Relaxed structures: Mg2CdZn2Se5

The amount of Sb in Mg2CdZn2Se5 was varied, by putting it in place of one Se atom (next to 3 Mg and 1 Zn) in cells of 70, 40 and 20 atoms. In each cell the atoms and the lattice relaxed.

Mg2CdZn2Se5 (Imm2), relaxed in r2SCAN (our DFT code):
{"group": "Imm2", "cell": {"a": 4.136, "b": 20.681, "c": 5.912}, "sites": [["Cd", "2a", 0, 0, 0.9935], ["Mg", "4d", 0, 0.2002, 0.9985], ["Se", "2b", 0, 0.5, 0.7717], ["Se", "4d", 0, 0.103, 0.7278], ["Se", "4d", 0, 0.3034, 0.754], ["Zn", "4d", 0, 0.4002, 0.9968]]}

Sb substituting for Se (next to 3 Mg and 1 Zn) in Mg2CdZn2Se5 (Imm2), 2.86% Sb, spin-polarized, relaxed in r2SCAN (our DFT code):
70
Lattice="-6.1827 -10.3967 -2.9793 -6.1801 10.3931 -2.9722 4.1206 -0.0036 -11.9022" pbc="T T T"
Se -6.153 -0.013 -16.206
Zn -6.176 -2.091 -14.891
Zn -6.191 2.036 -14.853
Se -8.245 -2.154 -13.519
Se -4.108 -2.163 -13.527
Se -0.018 -2.091 -13.455
Se -8.264 2.104 -13.513
Se -4.103 2.109 -13.518
Se 0.025 2.155 -13.485
Se -4.109 -6.304 -13.367
Se -4.108 6.305 -13.358
Se 0.022 6.306 -13.355
Se -0.035 -6.345 -13.287
Cd -4.129 -0.027 -11.959
Zn -4.094 8.339 -11.954
Zn -4.131 -8.317 -11.933
Mg -4.128 -4.17 -11.915
Mg 0.01 -4.153 -11.912
Cd -8.271 -0.022 -11.943
Cd -0.005 0.037 -11.902
Mg -4.095 4.138 -11.946
Mg 0.001 4.177 -11.894
Se -6.172 4.013 -10.451
Se -6.205 -4.092 -10.402
Se -2.065 -4.088 -10.388
Se -2.069 4.096 -10.377
Se -10.321 -0.018 -10.28
Se -6.196 -0.006 -10.308
Se -2.086 0.025 -10.286
Se 2.081 0.021 -10.288
Mg -6.152 6.217 -9.162
Mg -6.213 -6.251 -8.979
Mg -2.063 -6.255 -8.98
Zn -6.206 -2.067 -8.985
Zn -2.067 -2.056 -8.988
Zn -6.185 2.044 -8.942
Zn -2.085 2.083 -8.946
Mg -2.103 6.234 -8.927
Se -8.25 -2.18 -7.589
Se -4.137 -2.085 -7.624
Se 0.008 -2.08 -7.632
Se -8.243 2.054 -7.564
Se -4.136 2.142 -7.557
Se -0.017 2.127 -7.585
Se -4.137 -6.379 -7.483
Se -4.214 6.314 -7.431
Mg -4.157 -4.183 -6.182
Zn -4.122 -8.344 -5.969
Cd -8.234 -0.074 -5.992
Cd -4.104 0.003 -5.972
Cd -0.023 0.005 -5.98
Mg -4.15 4.172 -5.967
Zn -4.155 8.318 -5.962
Mg -8.209 -4.16 -5.945
Mg -8.242 3.948 -5.816
Se -6.171 -8.218 -4.592
Se -6.095 -4.073 -4.453
Se -6.154 8.314 -4.52
Se -6.142 4.053 -4.366
Se -2.069 4.128 -4.448
Sb -2.061 -4.115 -4.299
Se -6.173 -0.011 -4.327
Se -2.06 0.079 -4.301
Cd -6.142 -10.332 -2.993
Mg -6.153 -6.212 -2.984
Zn -6.148 -2.067 -2.986
Zn -6.14 2.04 -2.961
Zn -2.056 2.139 -2.994
Mg -6.168 6.244 -2.985
Zn -2.054 -1.968 -2.921

Sb substituting for Se (next to 3 Mg and 1 Zn) in Mg2CdZn2Se5 (Imm2), 2.86% Sb, spin-polarized, relaxed in PBEsol (our DFT code):
70
Lattice="-6.1451 -10.349 -2.9654 -6.1431 10.3464 -2.9602 4.0958 -0.0026 -11.8507" pbc="T T T"
Se -6.116 -0.013 -16.147
Zn -6.139 -2.07 -14.827
Zn -6.154 2.014 -14.787
Se -8.195 -2.129 -13.463
Se -4.081 -2.138 -13.475
Se -8.215 2.078 -13.459
Se -4.077 2.084 -13.464
Se -0.014 -2.062 -13.405
Se 0.026 2.132 -13.43
Se -4.081 -6.284 -13.299
Se -4.082 6.291 -13.287
Se 0.025 6.29 -13.289
Se -0.035 -6.326 -13.211
Zn -4.106 -8.287 -11.88
Mg -4.106 -4.144 -11.864
Mg 0.013 -4.123 -11.864
Cd -8.221 -0.022 -11.889
Cd -4.104 -0.027 -11.907
Mg -4.067 4.115 -11.898
Zn -4.07 8.314 -11.9
Cd -0.004 0.039 -11.848
Mg 0 4.156 -11.843
Se -6.133 3.979 -10.398
Se -6.174 -4.062 -10.346
Se -2.051 -4.055 -10.333
Se -6.157 -0.007 -10.273
Se -2.074 0.027 -10.252
Se 2.07 0.023 -10.253
Se -2.057 4.071 -10.317
Se -10.259 -0.018 -10.245
Mg -6.142 6.192 -9.128
Mg -6.177 -6.227 -8.941
Mg -2.049 -6.231 -8.947
Zn -6.168 -2.048 -8.944
Zn -2.054 -2.032 -8.948
Zn -6.146 2.024 -8.905
Zn -2.073 2.065 -8.906
Mg -2.105 6.214 -8.884
Se -8.201 -2.159 -7.562
Se -4.111 -2.057 -7.595
Se 0.007 -2.052 -7.603
Se -0.017 2.103 -7.557
Se -8.193 2.031 -7.541
Se -4.111 2.119 -7.528
Se -4.111 -6.364 -7.442
Se -4.213 6.3 -7.387
Mg -4.106 -4.159 -6.158
Cd -8.187 -0.073 -5.971
Cd -0.022 0.007 -5.955
Zn -4.097 -8.315 -5.945
Mg -8.146 -4.134 -5.914
Cd -4.081 0.004 -5.947
Mg -4.13 4.151 -5.943
Zn -4.132 8.291 -5.935
Mg -8.192 3.914 -5.789
Se -6.135 -8.194 -4.578
Se -6.123 8.295 -4.509
Se -6.036 -4.041 -4.42
Se -2.06 4.104 -4.417
Sb -2.047 -4.1 -4.256
Se -6.138 -0.011 -4.321
Se -2.048 0.079 -4.296
Se -6.105 4.024 -4.329
Cd -6.105 -10.281 -2.979
Mg -6.11 -6.187 -2.973
Zn -6.11 -2.046 -2.974
Zn -2.044 2.122 -2.982
Mg -6.131 6.225 -2.977
Zn -2.043 -1.945 -2.917
Zn -6.103 2.016 -2.946

Sb substituting for Se (next to 3 Mg and 1 Zn) in Mg2CdZn2Se5 (Imm2), 5% Sb, spin-polarized, relaxed in r2SCAN (our DFT code):
40
Lattice="8.223 -0.0115 -5.9785 8.2228 -0.0057 5.9783 -2.045 -10.4339 -2.9943" pbc="T T T"
Se 4.132 -10.422 -7.345
Se 8.261 -10.433 -7.33
Zn 4.095 -8.382 -5.966
Zn 8.271 -8.39 -5.955
Mg 8.256 -4.183 -5.973
Se 2.032 -8.312 -4.606
Se 6.177 -8.329 -4.62
Se 10.328 -8.298 -4.594
Se 6.174 -4.111 -4.46
Se 10.375 -4.096 -4.47
Mg 6.177 -6.289 -3.053
Zn 6.17 -2.075 -3.057
Cd 10.274 -10.405 -2.989
Mg 2.013 -6.269 -3.043
Mg 10.345 -6.263 -3.034
Zn 10.326 -2.07 -3.025
Se 4.093 -2.088 -1.704
Se 8.235 -2.124 -1.69
Se 8.251 -6.409 -1.551
Se 4.104 -6.359 -1.549
Se 12.302 -2.107 -1.544
Se 8.194 -10.43 -1.369
Se 0.061 -6.361 -1.38
Se 12.306 -6.362 -1.384
Se 4.12 -10.384 -1.344
Mg 4.081 -4.166 -0.239
Mg 8.256 -4.22 -0.236
Zn 8.213 -8.371 -0.021
Zn 4.132 -8.321 -0.034
Mg 12.316 -4.173 0.004
Cd 0.027 -0.004 -0.02
Cd 4.126 -0.015 -0.029
Cd 8.193 -0.029 -0.044
Se 6.175 -8.326 1.376
Se 10.192 -4.105 1.501
Sb 6.17 -4.133 1.657
Zn 10.225 -2.069 2.936
Zn 6.143 -1.992 3.045
Mg 6.187 -6.445 3.14
Se 8.243 -2.135 4.409

Sb substituting for Se (next to 3 Mg and 1 Zn) in Mg2CdZn2Se5 (Imm2), 5% Sb, spin-polarized, relaxed in PBEsol (our DFT code):
40
Lattice="8.172 -0.0154 -5.9501 8.1716 -0.0108 5.9496 -2.0265 -10.3864 -2.9789" pbc="T T T"
Se 4.115 -10.375 -7.319
Se 8.21 -10.39 -7.305
Zn 4.075 -8.357 -5.936
Zn 8.225 -8.37 -5.923
Mg 8.21 -4.158 -5.943
Se 2.025 -8.29 -4.586
Se 6.144 -8.311 -4.601
Se 10.271 -8.284 -4.576
Se 6.138 -4.083 -4.423
Se 10.324 -4.066 -4.437
Cd 10.216 -10.365 -2.97
Mg 6.143 -6.271 -3.04
Mg 2.002 -6.242 -3.031
Mg 10.295 -6.243 -3.027
Zn 6.132 -2.055 -3.04
Zn 10.257 -2.055 -3.009
Se 4.065 -2.061 -1.701
Se 8.182 -2.106 -1.681
Se 8.211 -6.403 -1.539
Se 4.081 -6.343 -1.53
Se 12.224 -2.088 -1.542
Se 8.148 -10.388 -1.371
Se 0.071 -6.341 -1.352
Se 12.235 -6.348 -1.361
Se 4.099 -10.345 -1.349
Mg 8.19 -4.211 -0.236
Mg 4.078 -4.14 -0.237
Zn 4.109 -8.297 -0.037
Zn 8.17 -8.348 -0.022
Mg 12.239 -4.152 0.005
Cd 4.097 -0.015 -0.028
Cd 8.142 -0.035 -0.044
Se 6.141 -8.304 1.36
Se 10.121 -4.077 1.505
Sb 6.137 -4.121 1.665
Zn 10.16 -2.055 2.922
Zn 6.096 -1.978 3.023
Mg 6.159 -6.433 3.13
Se 8.183 -2.119 4.376
Cd 8.197 -0.013 5.922

Sb substituting for Se (next to 3 Mg and 1 Zn) in Mg2CdZn2Se5 (Imm2), 10% Sb, spin-polarized, relaxed in r2SCAN (VASP) (doubtful):
20
Lattice="4.1306 -0.0393 -6.0145 4.1079 -0.0466 5.9994 -1.9434 -10.4724 -2.9932" pbc="T T T"
Zn 4.248 -8.412 -5.955
Se 2.156 -8.342 -4.618
Se 2.121 -4.131 -4.517
Mg 2.165 -6.299 -3.055
Zn 2.054 -2.092 -3.063
Cd 2.12 -10.466 -2.997
Zn 6.059 -2.037 -3.018
Se 4.053 -2.126 -1.592
Se 4.22 -6.514 -1.514
Se 0.184 -6.386 -1.404
Se 0.08 -10.4 -1.316
Mg 4.24 -4.303 -0.218
Mg -0.027 -4.129 -0.188
Zn 4.208 -8.485 -0.015
Cd 0.005 -0.042 -0.019
Se 2.186 -8.435 1.404
Sb 2.142 -4.174 1.644
Se 6.165 -0.07 1.611
Mg 2.231 -6.519 3.104
Se 4.084 -2.14 4.302

Sb substituting for Se (next to 3 Mg and 1 Zn) in Mg2CdZn2Se5 (Imm2), 10% Sb, spin-polarized, relaxed in PBEsol (our DFT code) (doubtful):
20
Lattice="4.0673 -0.0079 -6.0087 4.0441 0.0027 5.9929 -2.0156 -10.4951 -3.0058" pbc="T T T"
Zn 4.079 -8.383 -5.992
Se 2.036 -8.342 -4.626
Se 2.036 -4.093 -4.461
Mg 2.034 -6.297 -3.056
Cd 2.017 -10.456 -3.037
Mg 6.093 -6.52 -2.974
Zn 2.037 -2.051 -3.039
Se 4.054 -2.05 -1.635
Se 4.04 -6.466 -1.461
Se 0.01 -10.385 -1.357
Se 0.039 -6.412 -1.44
Mg -0.075 -4.191 -0.177
Mg 4.128 -4.204 -0.225
Zn 4.051 -8.454 -0.02
Cd 0.012 -0.055 -0.01
Se 2.041 -8.46 1.38
Se 6.078 -0.002 1.616
Sb 2.059 -4.13 1.654
Zn 2.004 -1.939 2.948
Se 4.055 -2.1 4.348
